Relaxed structures: Fm-3m Al(111) on Cmcm HfGe2(021)

9 cells of Al(111) on 2 of HfGe2(021), with [2-31] along [100]; the film is strained by +2.9% and −0.5% in the plane and −0.7% along its normal. The learned potential PET-MAD placed the film on the substrate, for up to three pairs of terminations. DFT then relaxed up to 6 Å on each side of the interface, with the rest of the substrate held and the rest of the film rigid, and the same atoms of each slab alone.

The interface (Al54Ge32Hf16), relaxed in r2SCAN+rVV10:
102
Lattice="-7.5595 0 0 1.8899 -8.3498 0 0 0 40.32" pbc="T T F"
Ge -3.776 -3.296 7.34
Ge 0.004 -3.296 7.34
Ge -3.775 -7.138 7.598
Ge 0.004 -7.138 7.598
Hf -5.669 -1.519 8.527
Hf -1.889 -1.519 8.527
Hf -5.671 -5.056 8.701
Hf -1.891 -5.056 8.701
Ge -5.667 -7.853 9.221
Ge -1.887 -7.853 9.221
Ge -3.781 -3.075 9.824
Ge -0.001 -3.075 9.824
Ge -3.781 -5.495 10.638
Ge -0.001 -5.495 10.638
Ge -5.669 -0.407 11.088
Ge -1.89 -0.407 11.088
Hf -5.671 -3.175 11.821
Hf -1.891 -3.175 11.821
Hf -5.671 -6.854 12.071
Hf -1.891 -6.854 12.071
Ge -3.78 -1.258 12.752
Ge 0 -1.258 12.752
Ge -3.78 -4.638 13.149
Ge 0 -4.638 13.149
Ge -3.78 -7.056 14.027
Ge 0 -7.056 14.027
Ge -5.67 -2.085 14.425
Ge -1.89 -2.085 14.425
Hf -5.668 -4.846 15.152
Hf -1.887 -4.843 15.159
Hf -3.788 -0.153 15.358
Hf -0.005 -0.154 15.361
Ge -3.773 -2.934 16.118
Ge -0.005 -2.928 16.118
Ge -3.773 -6.328 16.509
Ge 0 -6.313 16.512
Ge -5.673 -0.468 17.287
Ge -1.913 -0.466 17.275
Ge -5.671 -3.761 17.83
Ge -1.886 -3.764 17.87
Hf -5.67 -6.567 18.45
Hf -1.879 -6.523 18.493
Hf -0.03 -1.77 18.735
Hf -3.785 -1.835 18.758
Ge -3.797 -4.688 19.42
Ge 0.052 -4.613 19.498
Ge -3.716 -8.265 19.728
Ge -0.009 -8.207 19.705
Al -1.966 -1.889 21.421
Al -6.861 -2.826 21.504
Al -7.485 -0.036 21.512
Al -3.471 -6.476 21.602
Al -6.129 -5.607 21.553
Al -1.454 -4.684 21.611
Al -4.078 -3.626 21.649
Al -4.651 -1.042 21.749
Al -0.854 -7.33 21.833
Al -0.851 -3.115 23.838
Al -5.079 -6.835 23.871
Al -0.235 -5.884 23.942
Al -2.976 -4.965 23.921
Al -5.713 -4.06 23.875
Al -6.341 -1.27 23.878
Al -1.5 -0.358 23.871
Al -2.393 -7.759 23.959
Al -3.569 -2.203 23.957
Al -3.99 -8.032 26.193
Al 0.84 -7.104 26.193
Al -1.89 -6.176 26.193
Al -4.62 -5.248 26.193
Al 0.21 -4.321 26.193
Al -2.52 -3.393 26.193
Al -5.25 -2.465 26.193
Al -0.42 -1.537 26.193
Al -3.15 -0.61 26.193
Al -5.6 -8.341 28.473
Al -0.77 -7.413 28.473
Al -3.5 -6.485 28.473
Al -6.23 -5.558 28.473
Al -1.4 -4.63 28.473
Al -4.13 -3.702 28.473
Al -6.86 -2.774 28.473
Al -2.03 -1.847 28.473
Al -4.76 -0.919 28.473
Al -2.388 -7.705 30.748
Al -5.117 -6.777 30.748
Al -0.288 -5.849 30.748
Al -3.017 -4.922 30.748
Al -5.747 -3.994 30.748
Al -0.918 -3.066 30.748
Al -3.647 -2.139 30.748
Al -6.377 -1.211 30.748
Al -1.548 -0.283 30.748
Al -4.007 -8.004 33.05
Al 0.823 -7.076 33.05
Al -1.907 -6.148 33.05
Al -4.637 -5.22 33.05
Al 0.193 -4.293 33.05
Al -2.537 -3.365 33.05
Al -5.267 -2.437 33.05
Al -0.437 -1.509 33.05
Al -3.167 -0.582 33.05

The strained slab of Fm-3m Al(111) alone (Al54), relaxed in r2SCAN+rVV10:
54
Lattice="-7.5595 0 0 1.8899 -8.3498 0 0 0 25.6" pbc="T T F"
Al -0.738 -7.47 7.083
Al -3.468 -6.543 7.083
Al -6.197 -5.615 7.083
Al -1.368 -4.687 7.083
Al -4.098 -3.759 7.083
Al -6.827 -2.832 7.083
Al -1.998 -1.904 7.083
Al -4.728 -0.976 7.083
Al -7.457 -0.048 7.083
Al -2.354 -7.767 9.385
Al -5.084 -6.839 9.385
Al -0.254 -5.911 9.385
Al -2.984 -4.984 9.385
Al -5.714 -4.056 9.385
Al -0.884 -3.128 9.385
Al -3.614 -2.2 9.385
Al -6.344 -1.272 9.385
Al -1.514 -0.345 9.385
Al -3.978 -8.055 11.66
Al 0.851 -7.127 11.66
Al -1.878 -6.199 11.66
Al -4.608 -5.271 11.66
Al 0.222 -4.344 11.66
Al -2.508 -3.416 11.66
Al -5.238 -2.488 11.66
Al -0.409 -1.56 11.66
Al -3.138 -0.632 11.66
Al -0.758 -7.436 13.94
Al -3.488 -6.508 13.94
Al -6.218 -5.581 13.94
Al -1.388 -4.653 13.94
Al -4.118 -3.725 13.94
Al -6.848 -2.797 13.94
Al -2.018 -1.869 13.94
Al -4.748 -0.942 13.94
Al -7.478 -0.014 13.94
Al -2.376 -7.728 16.215
Al -5.106 -6.8 16.215
Al -0.276 -5.872 16.215
Al -3.006 -4.945 16.215
Al -5.736 -4.017 16.215
Al -0.906 -3.089 16.215
Al -3.636 -2.162 16.215
Al -6.366 -1.234 16.215
Al -1.536 -0.306 16.215
Al -3.995 -8.027 18.517
Al 0.834 -7.099 18.517
Al -1.895 -6.171 18.517
Al -4.625 -5.243 18.517
Al 0.204 -4.316 18.517
Al -2.525 -3.388 18.517
Al -5.255 -2.46 18.517
Al -0.426 -1.532 18.517
Al -3.155 -0.605 18.517
